Relaxed structures from a DFT study of Cr on Mo's site in free-standing monolayer 2H-MoS2

They can include metastable forms and reference structures, such as a clean host or a free molecule. Learned potentials proposed many of the starting structures, and made any amorphous part.

A slab (CrMo35S72, charge +2, net moment 2 μB), relaxed in r2SCAN+rVV10:
108
Lattice="19.0338 0 0 -9.5169 16.4837 0 0 0 19" pbc="T T F"
S 3.167 1.831 7.942
S 6.346 1.832 7.944
S 9.516 1.829 7.943
S 12.688 1.834 7.944
S 15.868 1.829 7.942
S -1.585 4.579 7.943
S 1.585 4.577 7.944
S 4.758 4.575 7.945
S 7.929 4.58 7.944
S 11.105 4.579 7.944
S 14.273 4.575 7.944
S -3.171 7.325 7.945
S -0.001 7.323 7.944
S 3.171 7.326 7.944
S 6.347 7.326 7.943
S 9.516 7.323 7.943
S 12.687 7.327 7.943
S -4.76 10.071 7.944
S -1.588 10.074 7.944
S 1.589 10.073 7.944
S 4.759 10.071 7.944
S 7.929 10.073 7.944
S 11.105 10.072 7.944
S -6.349 12.826 7.946
S -3.17 12.82 7.944
S -0.001 12.818 7.944
S 3.171 12.822 7.944
S 6.35 12.825 7.945
S 9.516 12.818 7.941
S -4.763 15.564 7.945
S -1.589 15.57 7.945
S 1.589 15.569 7.945
S 4.761 15.563 7.944
S -0.002 1.77 7.995
S -7.978 15.596 7.989
S 7.979 15.599 7.991
Mo 6.34 0.004 9.5
Mo 12.694 0.005 9.5
Mo 1.585 2.75 9.5
Mo 4.754 2.741 9.5
Mo 7.933 2.747 9.5
Mo 11.099 2.746 9.5
Mo 14.281 2.741 9.5
Mo -1.585 2.754 9.5
Mo 0 5.489 9.5
Mo 3.175 5.492 9.5
Mo 6.343 5.496 9.5
Mo 9.517 5.491 9.5
Mo 12.69 5.497 9.5
Mo 15.857 5.49 9.5
Mo -1.584 8.242 9.5
Mo 1.584 8.241 9.5
Mo 4.758 8.239 9.5
Mo 7.933 8.242 9.5
Mo 11.1 8.241 9.5
Mo 14.275 8.238 9.5
Mo -6.346 10.99 9.5
Mo -3.176 10.99 9.5
Mo 0 10.986 9.5
Mo 3.175 10.991 9.5
Mo 6.344 10.99 9.5
Mo 9.517 10.988 9.5
Mo -4.76 13.734 9.5
Mo -1.585 13.737 9.5
Mo 1.584 13.737 9.5
Mo 4.762 13.734 9.5
Mo 7.938 13.739 9.5
Mo 11.095 13.74 9.5
Mo -6.345 16.482 9.5
Mo 0.001 16.482 9.5
Mo 6.341 16.48 9.5
Cr 9.519 16.473 9.5
S -0.002 1.77 11.005
S -7.978 15.596 11.011
S 7.979 15.599 11.009
S 3.167 1.831 11.058
S 6.346 1.832 11.056
S 9.516 1.829 11.058
S 12.688 1.833 11.056
S 15.868 1.829 11.058
S -1.585 4.579 11.057
S 1.585 4.577 11.057
S 4.758 4.575 11.056
S 7.929 4.58 11.057
S 11.105 4.578 11.056
S 14.273 4.575 11.056
S -3.171 7.325 11.056
S -0.001 7.324 11.057
S 3.171 7.326 11.056
S 6.347 7.326 11.057
S 9.516 7.323 11.057
S 12.687 7.327 11.057
S -4.76 10.071 11.056
S -1.588 10.074 11.056
S 1.589 10.073 11.056
S 4.759 10.071 11.056
S 7.929 10.073 11.056
S 11.105 10.072 11.056
S -6.349 12.826 11.054
S -3.17 12.82 11.057
S -0.001 12.818 11.056
S 3.171 12.822 11.056
S 6.35 12.825 11.055
S 9.516 12.818 11.059
S -4.763 15.564 11.055
S -1.589 15.57 11.056
S 1.59 15.569 11.055
S 4.761 15.563 11.056

A slab (CrMo35S72, charge +1, net moment 1 μB), relaxed in r2SCAN+rVV10:
108
Lattice="19.0338 0 0 -9.5169 16.4837 0 0 0 19" pbc="T T F"
S 3.17 1.83 7.942
S 6.345 1.831 7.945
S 9.517 1.831 7.945
S 12.69 1.832 7.946
S 15.864 1.83 7.943
S -1.583 4.575 7.946
S 1.583 4.575 7.946
S 4.759 4.578 7.945
S 7.931 4.578 7.945
S 11.103 4.578 7.945
S 14.275 4.578 7.946
S -3.172 7.325 7.946
S 0 7.326 7.945
S 3.173 7.325 7.945
S 6.345 7.326 7.944
S 9.517 7.326 7.945
S 12.689 7.326 7.945
S -4.759 10.073 7.946
S -1.586 10.073 7.946
S 1.587 10.073 7.945
S 4.76 10.074 7.946
S 7.932 10.073 7.946
S 11.103 10.073 7.946
S -6.346 12.825 7.947
S -3.171 12.82 7.946
S 0 12.821 7.946
S 3.172 12.82 7.946
S 6.347 12.825 7.947
S 9.517 12.823 7.943
S -4.763 15.566 7.947
S -1.587 15.568 7.946
S 1.588 15.568 7.946
S 4.763 15.567 7.947
S 0 1.771 7.995
S -7.982 15.597 7.995
S 7.983 15.598 7.996
Cr 0.001 -0.001 9.5
Mo 3.17 0.001 9.5
Mo 6.342 0.001 9.5
Mo 9.517 0 9.5
Mo 12.692 0.002 9.501
Mo 15.864 0.001 9.501
Mo -1.585 2.744 9.5
Mo 1.586 2.744 9.499
Mo 4.755 2.745 9.499
Mo 7.931 2.747 9.5
Mo 11.103 2.747 9.5
Mo 14.279 2.745 9.5
Mo 0 5.493 9.499
Mo 3.173 5.491 9.499
Mo 6.345 5.494 9.5
Mo 9.517 5.494 9.5
Mo 12.689 5.494 9.5
Mo 15.861 5.491 9.5
Mo -4.758 8.241 9.5
Mo -1.586 8.241 9.5
Mo 1.586 8.241 9.5
Mo 4.759 8.241 9.5
Mo 7.931 8.241 9.5
Mo 11.103 8.241 9.5
Mo -6.347 10.99 9.5
Mo -3.172 10.989 9.5
Mo 0 10.989 9.5
Mo 3.173 10.989 9.5
Mo 6.348 10.99 9.5
Mo 9.517 10.992 9.5
Mo -7.933 13.738 9.5
Mo -4.759 13.737 9.5
Mo -1.586 13.736 9.501
Mo 1.587 13.736 9.501
Mo 4.76 13.737 9.501
Mo 7.933 13.738 9.501
S 0 1.771 11.005
S -7.982 15.598 11.005
S 7.983 15.598 11.005
S 3.17 1.83 11.057
S 6.344 1.832 11.054
S 9.517 1.832 11.056
S 12.69 1.832 11.055
S 15.864 1.83 11.058
S -1.582 4.575 11.053
S 1.583 4.575 11.053
S 4.759 4.578 11.054
S 7.931 4.579 11.055
S 11.103 4.579 11.055
S 14.275 4.578 11.055
S -3.172 7.325 11.054
S 0 7.326 11.055
S 3.173 7.324 11.054
S 6.345 7.325 11.055
S 9.517 7.325 11.055
S 12.689 7.326 11.056
S -4.759 10.073 11.055
S -1.586 10.073 11.055
S 1.587 10.072 11.055
S 4.76 10.073 11.055
S 7.932 10.073 11.055
S 11.103 10.073 11.055
S -6.346 12.825 11.054
S -3.171 12.82 11.055
S 0 12.82 11.055
S 3.172 12.82 11.056
S 6.347 12.825 11.054
S 9.517 12.823 11.058
S -4.763 15.567 11.054
S -1.587 15.568 11.055
S 1.587 15.568 11.055
S 4.763 15.567 11.054

A slab (CrMo35S72, charge +1, net moment 3 μB), relaxed in r2SCAN+rVV10:
108
Lattice="19.0338 0 0 -9.5169 16.4837 0 0 0 19" pbc="T T F"
S 3.17 1.824 7.948
S 6.344 1.829 7.947
S 9.51 1.834 7.944
S 12.676 1.835 7.944
S -1.588 4.598 7.933
S 4.755 4.575 7.95
S 7.927 4.579 7.946
S 11.096 4.582 7.945
S 14.266 4.59 7.944
S -3.172 7.328 7.945
S 0.003 7.324 7.948
S 3.174 7.32 7.946
S 6.343 7.324 7.945
S 9.514 7.328 7.945
S 12.688 7.329 7.943
S -4.751 10.069 7.944
S -1.578 10.069 7.943
S 1.59 10.069 7.944
S 4.762 10.074 7.944
S 7.935 10.076 7.945
S 11.105 10.072 7.943
S -6.322 12.807 7.945
S -3.159 12.812 7.942
S 0.005 12.817 7.943
S 3.175 12.818 7.944
S 6.349 12.831 7.944
S 9.521 12.831 7.945
S -4.74 15.56 7.948
S -1.579 15.564 7.944
S 1.581 15.567 7.942
S 4.738 15.563 7.928
S -0.024 1.757 8.018
S 15.843 1.842 7.951
S 1.579 4.562 7.951
S -7.911 15.556 7.963
S 7.984 15.625 8.017
Mo 9.516 0.001 9.5
Mo 12.68 -0.001 9.499
Mo 15.796 0.006 9.5
Mo 1.593 2.734 9.505
Mo 4.755 2.742 9.504
Mo 7.926 2.746 9.502
Mo 11.095 2.749 9.5
Mo 14.258 2.759 9.5
Mo 17.409 2.798 9.503
Mo -3.174 5.499 9.501
Mo -0.005 5.491 9.503
Mo 3.167 5.487 9.503
Mo 6.345 5.494 9.502
Mo 9.511 5.499 9.501
Mo 12.681 5.5 9.5
Mo -4.758 8.242 9.5
Mo -1.585 8.239 9.501
Mo 1.592 8.239 9.501
Mo 4.759 8.243 9.5
Mo 7.927 8.242 9.5
Mo 11.104 8.243 9.5
Mo -3.161 10.984 9.5
Mo 0.005 10.987 9.5
Mo 3.174 10.985 9.499
Mo 6.351 10.994 9.498
Mo 9.522 10.999 9.499
Mo 12.694 10.977 9.5
Mo -7.899 13.725 9.501
Mo -4.741 13.728 9.501
Mo -1.579 13.731 9.5
Mo 1.59 13.735 9.498
Mo 4.76 13.745 9.498
Mo 7.93 13.735 9.499
Cr -9.383 16.415 9.506
Mo -6.329 16.467 9.504
Mo -3.157 16.481 9.503
S -0.026 1.758 10.992
S -7.91 15.552 11.044
S 7.981 15.623 10.987
S 3.171 1.824 11.062
S 6.346 1.828 11.059
S 9.512 1.833 11.058
S 12.676 1.834 11.055
S 15.841 1.84 11.051
S -1.589 4.598 11.072
S 1.579 4.564 11.057
S 4.756 4.576 11.057
S 7.929 4.58 11.058
S 11.096 4.582 11.056
S 14.265 4.589 11.057
S -3.173 7.329 11.057
S 0.003 7.326 11.056
S 3.175 7.323 11.057
S 6.344 7.326 11.057
S 9.514 7.329 11.055
S 12.687 7.329 11.057
S -4.751 10.069 11.056
S -1.578 10.07 11.057
S 1.591 10.071 11.056
S 4.762 10.076 11.054
S 7.934 10.077 11.052
S 11.104 10.072 11.055
S -6.322 12.805 11.056
S -3.158 12.812 11.059
S 0.007 12.818 11.056
S 3.175 12.819 11.052
S 6.348 12.83 11.053
S 9.52 12.83 11.054
S -4.738 15.559 11.057
S -1.577 15.563 11.058
S 1.582 15.566 11.056
S 4.737 15.561 11.069

A slab (CrMo35S72), relaxed in r2SCAN+rVV10:
108
Lattice="19.0338 0 0 -9.5169 16.4837 0 0 0 19" pbc="T T F"
S 3.168 1.829 7.94
S 6.342 1.83 7.944
S 9.517 1.83 7.943
S 12.692 1.83 7.943
S 15.865 1.828 7.94
S -1.581 4.565 7.943
S 1.58 4.565 7.943
S 4.756 4.576 7.943
S 7.93 4.578 7.944
S 11.104 4.577 7.944
S 14.277 4.576 7.943
S -3.172 7.321 7.944
S 0 7.321 7.945
S 3.171 7.321 7.945
S 6.344 7.326 7.944
S 9.516 7.326 7.944
S 12.689 7.326 7.944
S -4.762 10.076 7.944
S -1.587 10.072 7.944
S 1.587 10.072 7.944
S 4.762 10.076 7.945
S 7.931 10.076 7.944
S 11.102 10.076 7.944
S -6.353 12.831 7.943
S -3.176 12.822 7.945
S 0 12.821 7.944
S 3.177 12.823 7.945
S 6.353 12.832 7.944
S 9.517 12.825 7.94
S -4.773 15.569 7.943
S -1.59 15.569 7.944
S 1.59 15.569 7.944
S 4.773 15.569 7.943
S 0 1.755 7.991
S -7.996 15.605 7.991
S 7.996 15.606 7.992
Cr 0 0 9.5
Mo 3.159 0.004 9.5
Mo 6.336 -0.001 9.499
Mo 9.517 0 9.499
Mo 12.698 -0.001 9.499
Mo 15.875 0.004 9.5
Mo 1.583 2.732 9.5
Mo 4.755 2.745 9.499
Mo 7.929 2.745 9.499
Mo 11.104 2.745 9.499
Mo 14.278 2.745 9.499
Mo 17.451 2.732 9.5
Mo -3.169 5.487 9.499
Mo 0 5.486 9.499
Mo 3.168 5.486 9.499
Mo 6.342 5.493 9.499
Mo 9.516 5.494 9.499
Mo 12.691 5.493 9.499
Mo -4.759 8.241 9.499
Mo -1.586 8.238 9.499
Mo 1.586 8.239 9.499
Mo 4.758 8.241 9.499
Mo 7.93 8.243 9.499
Mo 11.103 8.243 9.499
Mo -6.349 10.995 9.499
Mo -3.175 10.989 9.499
Mo 0 10.988 9.499
Mo 3.174 10.99 9.499
Mo 6.349 10.996 9.5
Mo 9.516 10.992 9.5
Mo -4.765 13.74 9.499
Mo -1.588 13.737 9.499
Mo 1.588 13.737 9.499
Mo 4.765 13.74 9.499
Mo 7.942 13.746 9.5
Mo 11.092 13.745 9.5
S 0 1.755 11.009
S -7.995 15.605 11.009
S 7.997 15.606 11.009
S 3.168 1.829 11.059
S 6.342 1.83 11.055
S 9.517 1.83 11.054
S 12.692 1.83 11.055
S 15.865 1.829 11.059
S -1.581 4.565 11.056
S 1.58 4.565 11.056
S 4.756 4.576 11.055
S 7.929 4.578 11.054
S 11.104 4.578 11.054
S 14.277 4.576 11.055
S -3.172 7.321 11.053
S 0 7.321 11.054
S 3.171 7.321 11.054
S 6.344 7.326 11.054
S 9.517 7.326 11.054
S 12.689 7.326 11.054
S -4.762 10.075 11.054
S -1.587 10.072 11.054
S 1.587 10.072 11.054
S 4.761 10.076 11.054
S 7.931 10.075 11.055
S 11.102 10.075 11.055
S -6.353 12.831 11.056
S -3.176 12.822 11.053
S 0 12.821 11.054
S 3.176 12.822 11.054
S 6.353 12.832 11.056
S 9.517 12.825 11.06
S -4.773 15.569 11.056
S -1.59 15.569 11.053
S 1.59 15.569 11.053
S 4.773 15.569 11.056

A slab (CrMo35S72, net moment 2 μB), relaxed in r2SCAN+rVV10:
108
Lattice="19.0338 0 0 -9.5169 16.4837 0 0 0 19" pbc="T T F"
S 3.17 1.822 7.943
S 6.343 1.828 7.945
S 9.511 1.832 7.944
S 12.677 1.833 7.943
S -1.587 4.597 7.931
S 1.58 4.561 7.945
S 4.754 4.574 7.947
S 7.926 4.579 7.945
S 11.096 4.582 7.945
S 14.267 4.588 7.943
S -3.173 7.33 7.943
S 0.004 7.324 7.945
S 3.173 7.32 7.945
S 6.343 7.326 7.945
S 9.513 7.329 7.945
S 12.686 7.33 7.943
S -4.753 10.071 7.943
S -1.58 10.07 7.943
S 1.591 10.07 7.944
S 4.764 10.075 7.945
S 7.932 10.078 7.947
S 11.104 10.075 7.945
S -6.331 12.813 7.944
S -3.163 12.815 7.943
S 0.005 12.816 7.943
S 3.176 12.818 7.946
S 6.357 12.834 7.945
S 9.523 12.826 7.943
S -4.745 15.56 7.944
S -1.582 15.564 7.943
S 1.582 15.566 7.944
S 4.742 15.559 7.932
S -0.021 1.753 8.014
S 15.847 1.839 7.951
S -7.917 15.559 7.955
S 7.987 15.624 8.015
Mo 9.516 -0.001 9.5
Mo 12.683 -0.001 9.499
Mo 15.8 0.003 9.501
Mo 1.588 2.732 9.501
Mo 4.756 2.74 9.501
Mo 7.926 2.747 9.501
Mo 11.095 2.748 9.499
Mo 14.261 2.755 9.499
Mo 17.414 2.798 9.5
Mo -3.175 5.5 9.499
Mo -0.001 5.489 9.5
Mo 3.167 5.488 9.501
Mo 6.341 5.494 9.501
Mo 9.511 5.497 9.5
Mo 12.684 5.501 9.499
Mo -4.759 8.243 9.499
Mo -1.583 8.241 9.499
Mo 1.59 8.239 9.5
Mo 4.759 8.241 9.501
Mo 7.929 8.244 9.501
Mo 11.1 8.245 9.5
Mo -6.338 10.984 9.5
Mo -3.166 10.985 9.5
Mo 0.005 10.985 9.5
Mo 3.176 10.986 9.5
Mo 6.347 10.996 9.501
Mo 9.522 10.994 9.501
Mo -7.915 13.726 9.501
Mo -4.746 13.729 9.5
Mo -1.579 13.732 9.5
Mo 1.588 13.734 9.5
Mo 4.762 13.74 9.501
Mo 7.944 13.742 9.502
Cr -9.374 16.4 9.502
Mo -6.328 16.475 9.501
Mo -3.165 16.48 9.501
S -0.022 1.754 10.988
S 15.846 1.84 11.05
S -7.916 15.559 11.048
S 7.986 15.624 10.989
S 3.17 1.822 11.06
S 6.344 1.828 11.057
S 9.512 1.831 11.056
S 12.677 1.833 11.056
S -1.587 4.597 11.068
S 1.58 4.562 11.057
S 4.754 4.574 11.055
S 7.926 4.579 11.056
S 11.097 4.582 11.055
S 14.267 4.588 11.056
S -3.173 7.33 11.055
S 0.004 7.324 11.054
S 3.172 7.321 11.056
S 6.343 7.326 11.057
S 9.514 7.329 11.056
S 12.686 7.33 11.056
S -4.753 10.071 11.057
S -1.58 10.07 11.056
S 1.591 10.07 11.056
S 4.763 10.075 11.057
S 7.932 10.078 11.056
S 11.105 10.075 11.057
S -6.33 12.812 11.057
S -3.162 12.814 11.057
S 0.005 12.816 11.056
S 3.176 12.818 11.055
S 6.356 12.834 11.057
S 9.523 12.826 11.061
S -4.744 15.559 11.058
S -1.581 15.563 11.057
S 1.583 15.566 11.056
S 4.741 15.559 11.069

A slab (CrMo35S72, charge +1, net moment 1 μB), relaxed in HSE06:
108
Lattice="18.902 0 0 -9.451 16.3696 0 0 0 19" pbc="T T F"
S 3.156 1.82 7.948
S -1.571 4.568 7.948
S 1.581 4.558 7.949
S 3.153 7.279 7.95
S 4.724 10 7.95
S 6.294 12.721 7.949
S 9.452 12.726 7.948
S 4.709 15.446 7.948
S 0.004 1.797 7.999
S 6.304 1.821 7.951
S 9.452 1.82 7.951
S 12.604 1.821 7.951
S 15.769 1.809 7.958
S 4.729 4.55 7.951
S 7.878 4.548 7.951
S 11.027 4.546 7.952
S 14.176 4.544 7.951
S -3.153 7.278 7.953
S 0.001 7.283 7.951
S 6.303 7.274 7.951
S 9.452 7.273 7.951
S 12.6 7.274 7.951
S -4.728 10.004 7.952
S -1.577 10.006 7.951
S 1.574 10.004 7.952
S 7.875 9.999 7.951
S 11.026 10 7.952
S -6.302 12.733 7.952
S -3.151 12.732 7.952
S -0.003 12.732 7.951
S 3.144 12.727 7.951
S -7.91 15.48 7.982
S -4.727 15.46 7.952
S -1.577 15.462 7.952
S 1.572 15.461 7.953
S 7.896 15.467 7.999
Mo 3.155 0.008 9.5
Mo 6.299 0.002 9.5
Mo 9.449 0.003 9.5
Mo 12.601 0.004 9.5
Mo 1.587 2.742 9.5
Mo 4.728 2.73 9.5
Mo 7.878 2.73 9.5
Mo 11.028 2.726 9.5
Mo 14.186 2.723 9.5
Mo -1.563 2.768 9.5
Mo 0.004 5.464 9.5
Mo 3.155 5.463 9.5
Mo 6.304 5.456 9.5
Mo 9.452 5.456 9.5
Mo 12.604 5.456 9.5
Mo 15.748 5.455 9.5
Mo -1.575 8.188 9.5
Mo 1.577 8.186 9.5
Mo 4.727 8.184 9.5
Mo 7.878 8.182 9.5
Mo 11.026 8.182 9.5
Mo 14.173 8.185 9.5
Mo -3.153 10.913 9.5
Mo -0.002 10.914 9.5
Mo 3.15 10.911 9.5
Mo 6.298 10.905 9.5
Mo 9.451 10.91 9.5
Mo 12.599 10.913 9.5
Mo -4.727 13.642 9.5
Mo -1.577 13.643 9.5
Mo 1.572 13.64 9.5
Mo 4.72 13.634 9.5
Mo 7.87 13.624 9.5
Mo 11.021 13.633 9.5
Mo 6.272 16.339 9.5
Cr -9.426 16.355 9.5
S 0.004 1.797 11.001
S 6.304 1.821 11.048
S 9.452 1.82 11.049
S 12.604 1.821 11.049
S 15.769 1.809 11.042
S 7.878 4.548 11.049
S 11.027 4.546 11.048
S 14.176 4.544 11.049
S 4.729 4.55 11.048
S -3.153 7.278 11.047
S 0.002 7.283 11.049
S 3.153 7.279 11.05
S 6.303 7.274 11.048
S 9.452 7.273 11.049
S 12.6 7.274 11.049
S -4.728 10.004 11.049
S -1.577 10.006 11.049
S 1.574 10.004 11.048
S 4.724 9.999 11.05
S 7.875 9.999 11.049
S 11.026 10 11.048
S -6.302 12.733 11.048
S -3.151 12.732 11.048
S -0.003 12.732 11.049
S 3.144 12.727 11.049
S -7.91 15.48 11.018
S -4.727 15.46 11.048
S -1.577 15.462 11.049
S 1.572 15.461 11.047
S 7.896 15.467 11.001
S 3.156 1.821 11.052
S -1.571 4.568 11.052
S 1.582 4.558 11.051
S 6.294 12.721 11.051
S 9.452 12.726 11.052
S 4.709 15.446 11.052

A slab (CrMo35S72), relaxed in HSE06:
108
Lattice="18.902 0 0 -9.451 16.3696 0 0 0 19" pbc="T T F"
S 3.146 1.816 7.948
S 15.757 1.816 7.947
S 9.451 12.737 7.947
S 0 1.74 8
S 6.297 1.818 7.953
S 9.451 1.818 7.952
S 12.605 1.818 7.951
S -1.569 4.533 7.952
S 1.569 4.532 7.953
S 4.723 4.544 7.953
S 7.875 4.546 7.953
S 11.027 4.547 7.952
S 14.179 4.545 7.952
S -3.149 7.271 7.953
S 0 7.27 7.953
S 3.149 7.27 7.954
S 6.3 7.275 7.952
S 9.451 7.276 7.952
S 12.602 7.276 7.952
S -4.729 10.006 7.953
S -1.576 10.003 7.953
S 1.576 10.002 7.953
S 4.729 10.006 7.953
S 7.877 10.007 7.952
S 11.025 10.007 7.952
S -6.31 12.744 7.952
S -3.155 12.734 7.953
S 0 12.733 7.952
S 3.155 12.734 7.952
S 6.31 12.744 7.951
S -7.943 15.499 8.001
S -4.741 15.462 7.952
S -1.58 15.461 7.953
S 1.579 15.461 7.952
S 4.741 15.462 7.951
S 7.944 15.5 8
Cr 0 0 9.5
Mo 3.134 0.004 9.501
Mo 6.292 0 9.5
Mo 9.451 0 9.499
Mo 12.61 0 9.498
Mo 15.768 0.004 9.499
Mo 1.571 2.711 9.501
Mo 4.722 2.726 9.501
Mo 7.874 2.727 9.5
Mo 11.028 2.727 9.499
Mo 14.18 2.726 9.499
Mo 17.331 2.711 9.5
Mo -3.147 5.449 9.5
Mo 0 5.448 9.5
Mo 3.146 5.448 9.501
Mo 6.299 5.456 9.5
Mo 9.451 5.456 9.499
Mo 12.603 5.456 9.499
Mo -4.726 8.185 9.499
Mo -1.575 8.182 9.5
Mo 1.575 8.182 9.5
Mo 4.725 8.185 9.5
Mo 7.876 8.186 9.5
Mo 11.026 8.186 9.499
Mo -6.305 10.92 9.5
Mo -3.153 10.914 9.5
Mo 0 10.913 9.499
Mo 3.153 10.914 9.499
Mo 6.305 10.92 9.499
Mo 9.451 10.918 9.5
Mo -4.733 13.646 9.5
Mo -1.577 13.642 9.499
Mo 1.578 13.642 9.499
Mo 4.733 13.646 9.499
Mo 7.889 13.654 9.499
Mo 11.014 13.653 9.5
S 0 1.74 11
S 6.298 1.818 11.048
S 9.451 1.818 11.046
S 12.605 1.818 11.046
S -1.57 4.533 11.048
S 1.569 4.533 11.048
S 4.723 4.545 11.048
S 7.875 4.546 11.047
S 11.027 4.546 11.046
S 14.179 4.544 11.047
S -3.15 7.271 11.046
S 0 7.27 11.046
S 3.149 7.271 11.046
S 6.3 7.276 11.047
S 9.451 7.276 11.047
S 12.602 7.275 11.047
S -4.729 10.006 11.046
S -1.576 10.003 11.046
S 1.576 10.003 11.046
S 4.729 10.007 11.046
S 7.876 10.007 11.047
S 11.025 10.007 11.047
S -6.31 12.744 11.048
S -3.154 12.734 11.046
S 0 12.733 11.046
S 3.155 12.734 11.045
S 6.31 12.744 11.047
S -7.944 15.499 11
S -4.74 15.462 11.048
S -1.579 15.461 11.046
S 1.58 15.461 11.045
S 4.741 15.462 11.047
S 7.944 15.5 10.999
S 3.146 1.816 11.053
S 15.756 1.816 11.051
S 9.451 12.737 11.052

A slab (CrMo35S72, charge +2), relaxed in HSE06:
108
Lattice="18.902 0 0 -9.451 16.3696 0 0 0 19" pbc="T T F"
S 9.444 1.816 7.95
S 12.603 1.824 7.946
S 15.762 1.815 7.943
S 11.03 4.545 7.948
S 14.175 4.544 7.948
S 9.446 7.273 7.949
S 12.602 7.281 7.948
S -4.732 10.004 7.949
S 7.877 10.01 7.948
S 11.03 10.004 7.947
S -6.308 12.749 7.949
S -0.005 12.729 7.949
S 3.154 12.737 7.947
S 6.316 12.74 7.945
S 9.449 12.734 7.942
S 1.582 15.459 7.948
S 4.737 15.459 7.944
S 0 1.736 8.001
S 3.147 1.822 7.952
S 6.301 1.816 7.955
S -1.567 4.539 7.951
S 1.576 4.529 7.956
S 4.718 4.541 7.958
S 7.873 4.551 7.953
S -3.143 7.268 7.951
S -0.003 7.266 7.955
S 3.15 7.274 7.956
S 6.304 7.271 7.953
S -1.576 10.007 7.951
S 1.581 9.998 7.952
S 4.724 10.001 7.951
S -3.15 12.732 7.951
S -7.932 15.495 7.997
S -4.744 15.461 7.953
S -1.581 15.467 7.952
S 7.949 15.506 7.995
Mo 3.135 0.015 9.503
Mo 12.611 0.011 9.493
Mo 15.758 -0.001 9.493
Mo -1.571 2.723 9.499
Mo 1.562 2.705 9.505
Mo 4.731 2.72 9.506
Mo 7.874 2.737 9.501
Mo 11.018 2.722 9.495
Mo 14.19 2.721 9.494
Mo 0.01 5.441 9.503
Mo 15.747 5.443 9.498
Mo 3.147 5.459 9.506
Mo 6.291 5.451 9.504
Mo 9.46 5.451 9.498
Mo 12.603 5.466 9.495
Mo -4.717 8.179 9.496
Mo -1.574 8.192 9.5
Mo 1.567 8.176 9.502
Mo 4.735 8.179 9.501
Mo 7.876 8.196 9.498
Mo 11.018 8.181 9.496
Mo -6.305 10.93 9.496
Mo -3.161 10.909 9.498
Mo 0.01 10.907 9.498
Mo 3.153 10.924 9.497
Mo 6.297 10.915 9.495
Mo 9.461 10.912 9.495
Mo -4.723 13.64 9.499
Mo 1.569 13.636 9.494
Mo 4.744 13.64 9.492
Mo 11.006 13.647 9.497
Mo -1.577 13.653 9.498
Mo 7.889 13.664 9.494
Cr -9.433 16.358 9.498
Mo -3.167 16.365 9.502
Mo 0.009 16.364 9.497
S -0.005 1.732 11
S 9.449 1.815 11.046
S 12.604 1.822 11.042
S 15.759 1.812 11.048
S -1.571 4.537 11.049
S 11.032 4.543 11.044
S 14.173 4.541 11.044
S 7.877 4.552 11.049
S -3.146 7.268 11.045
S -0.005 7.268 11.049
S 6.306 7.274 11.05
S 9.448 7.274 11.045
S 12.601 7.28 11.044
S -4.734 10.003 11.044
S -1.576 10.009 11.046
S 1.582 10.002 11.046
S 4.726 10.006 11.045
S 7.877 10.013 11.044
S 11.029 10.004 11.044
S -6.31 12.747 11.046
S -3.149 12.731 11.046
S -0.003 12.731 11.044
S 3.156 12.741 11.041
S 6.315 12.742 11.042
S 9.446 12.733 11.049
S -7.936 15.492 11.002
S -1.577 15.466 11.046
S 1.586 15.458 11.041
S 4.736 15.458 11.041
S 7.945 15.503 10.995
S 3.146 1.82 11.058
S 6.304 1.814 11.052
S 1.574 4.529 11.054
S 4.72 4.542 11.053
S 3.15 7.278 11.051
S -4.743 15.458 11.05
